Relaxed structures: Fm-3m Co2MnAl(110) on Pm-3m YAg(110)

3 cells of Co2MnAl(110) on 4 of YAg(110), with [1-1-2] along [001]; the film is strained by +4.4% and +4.4% in the plane and −4.9% along its normal. The learned potential PET-MAD placed the film on the substrate, for up to three pairs of terminations. DFT then relaxed up to 6 Å on each side of the interface, with the rest of the substrate held and the rest of the film rigid, and the same atoms of each slab alone.

The interface (20 Ag, 18 Al, 36 Co, 18 Mn and 20 Y atoms), relaxed in r2SCAN+rVV10:
112
Lattice="7.22 0 0 0 10.2106 0 0 0 35.84" pbc="T T F"
Y 0.001 5.102 6.834
Y 3.611 5.102 6.834
Y 0.001 10.208 6.834
Y 3.611 10.208 6.834
Ag 1.804 2.549 7.05
Ag 5.414 2.549 7.05
Ag 1.804 7.654 7.05
Ag 5.414 7.654 7.05
Ag 1.806 5.102 9.307
Ag 5.416 5.102 9.307
Ag 1.806 10.207 9.307
Ag 5.416 10.207 9.307
Y 3.609 2.548 9.414
Y 7.219 2.548 9.414
Y 3.609 7.653 9.414
Y 7.219 7.653 9.414
Y 0 0 11.947
Y 3.61 0 11.947
Ag 1.805 2.553 11.947
Ag 5.415 2.553 11.947
Y 0 5.105 11.947
Y 3.61 5.105 11.947
Ag 1.805 7.658 11.947
Ag 5.415 7.658 11.947
Y 3.609 2.557 14.415
Y 3.611 7.657 14.411
Ag 1.76 0.033 14.473
Y 0.002 2.552 14.508
Ag 1.739 5.142 14.462
Ag 5.474 5.069 14.477
Y 0.002 7.662 14.516
Ag 5.469 10.177 14.464
Y 3.647 0.078 16.927
Y 3.566 5.051 16.918
Ag 1.774 2.455 16.978
Ag 5.449 2.681 16.965
Ag 1.958 7.587 16.962
Ag 5.268 7.769 16.956
Y 7.197 5.217 17.212
Y 0.03 10.132 17.201
Co 4.658 1.733 19.25
Co 2.481 3.484 19.252
Co 4.848 6.745 19.268
Co 2.296 8.674 19.265
Mn 7.183 2.602 19.355
Mn 2.374 6.032 19.443
Al 7.184 7.706 19.403
Al 2.283 0.944 19.505
Al 4.859 4.262 19.523
Mn 4.771 9.382 19.456
Co 7.163 0.027 19.624
Co 7.187 5.185 19.63
Al 3.567 7.708 21.313
Co 3.557 0.041 21.376
Al 5.905 0.944 21.422
Co 1.117 1.75 21.393
Mn 3.569 2.602 21.399
Co 6.026 3.451 21.398
Al 1.233 4.261 21.421
Co 3.578 5.166 21.378
Mn 5.923 6.048 21.419
Co 1.151 6.855 21.375
Co 5.989 8.558 21.377
Mn 1.212 9.37 21.413
Co 7.171 0.056 23.33
Al 2.361 0.897 23.344
Al 4.777 4.309 23.344
Co 7.189 5.148 23.33
Mn 2.366 6.01 23.344
Co 4.751 6.876 23.339
Al 7.181 7.708 23.347
Co 2.388 8.542 23.338
Mn 4.772 9.408 23.343
Co 4.769 1.754 23.361
Mn 7.181 2.601 23.364
Co 2.37 3.453 23.361
Co 3.57 0.051 25.301
Al 5.976 0.902 25.301
Co 1.163 1.753 25.301
Mn 3.57 2.604 25.301
Co 5.976 3.454 25.301
Al 1.163 4.305 25.301
Co 3.57 5.156 25.301
Mn 5.976 6.007 25.301
Co 1.163 6.858 25.301
Al 3.57 7.709 25.301
Co 5.976 8.56 25.301
Mn 1.163 9.411 25.301
Co 7.18 0.051 27.2
Al 2.366 0.902 27.2
Co 4.773 1.753 27.2
Mn 7.18 2.604 27.2
Co 2.366 3.454 27.2
Al 4.773 4.305 27.2
Co 7.18 5.156 27.2
Mn 2.366 6.007 27.2
Co 4.773 6.858 27.2
Al 7.18 7.709 27.2
Co 2.366 8.56 27.2
Mn 4.773 9.411 27.2
Co 3.57 0.051 29.099
Al 5.976 0.902 29.099
Co 1.163 1.753 29.099
Mn 3.57 2.604 29.099
Co 5.976 3.454 29.099
Al 1.163 4.305 29.099
Co 3.57 5.156 29.099
Mn 5.976 6.007 29.099
Co 1.163 6.858 29.099
Al 3.57 7.709 29.099
Co 5.976 8.56 29.099
Mn 1.163 9.411 29.099

The strained slab of Fm-3m Co2MnAl(110) alone (18 Al, 36 Co and 18 Mn atoms), relaxed in r2SCAN+rVV10:
72
Lattice="7.22 0 0 0 10.2106 0 0 0 23.04" pbc="T T F"
Co 7.201 0.065 6.547
Co 4.76 1.79 6.547
Co 2.388 3.468 6.547
Co 7.167 5.193 6.547
Co 4.794 6.872 6.547
Co 2.353 8.597 6.547
Al 2.371 0.927 6.689
Mn 7.184 2.629 6.666
Al 4.777 4.331 6.689
Mn 2.371 6.032 6.666
Al 7.184 7.734 6.689
Mn 4.777 9.436 6.666
Al 5.98 0.926 8.543
Mn 3.573 2.628 8.543
Al 1.167 4.33 8.543
Mn 5.98 6.032 8.543
Al 3.573 7.733 8.543
Mn 1.167 9.435 8.543
Co 3.58 0.071 8.582
Co 1.16 1.781 8.582
Co 5.987 3.475 8.582
Co 3.567 5.184 8.582
Co 1.173 6.878 8.582
Co 5.973 8.588 8.582
Co 7.176 0.076 10.513
Al 2.369 0.924 10.52
Co 4.781 1.772 10.513
Mn 7.182 2.626 10.53
Co 2.363 3.48 10.513
Al 4.775 4.328 10.52
Co 7.188 5.176 10.513
Mn 2.369 6.03 10.53
Co 4.769 6.883 10.513
Al 7.182 7.731 10.52
Co 2.375 8.579 10.513
Mn 4.775 9.433 10.53
Co 3.571 0.071 12.469
Al 5.977 0.922 12.469
Co 1.164 1.773 12.469
Mn 3.571 2.624 12.469
Co 5.977 3.475 12.469
Al 1.164 4.326 12.469
Co 3.571 5.177 12.469
Mn 5.977 6.028 12.469
Co 1.164 6.879 12.469
Al 3.571 7.729 12.469
Co 5.977 8.58 12.469
Mn 1.164 9.431 12.469
Co 7.181 0.071 14.368
Al 2.367 0.922 14.368
Co 4.774 1.773 14.368
Mn 7.181 2.624 14.368
Co 2.367 3.475 14.368
Al 4.774 4.326 14.368
Co 7.181 5.177 14.368
Mn 2.367 6.028 14.368
Co 4.774 6.879 14.368
Al 7.181 7.729 14.368
Co 2.367 8.58 14.368
Mn 4.774 9.431 14.368
Co 3.571 0.071 16.267
Al 5.977 0.922 16.267
Co 1.164 1.773 16.267
Mn 3.571 2.624 16.267
Co 5.977 3.475 16.267
Al 1.164 4.326 16.267
Co 3.571 5.177 16.267
Mn 5.977 6.028 16.267
Co 1.164 6.879 16.267
Al 3.571 7.729 16.267
Co 5.977 8.58 16.267
Mn 1.164 9.431 16.267
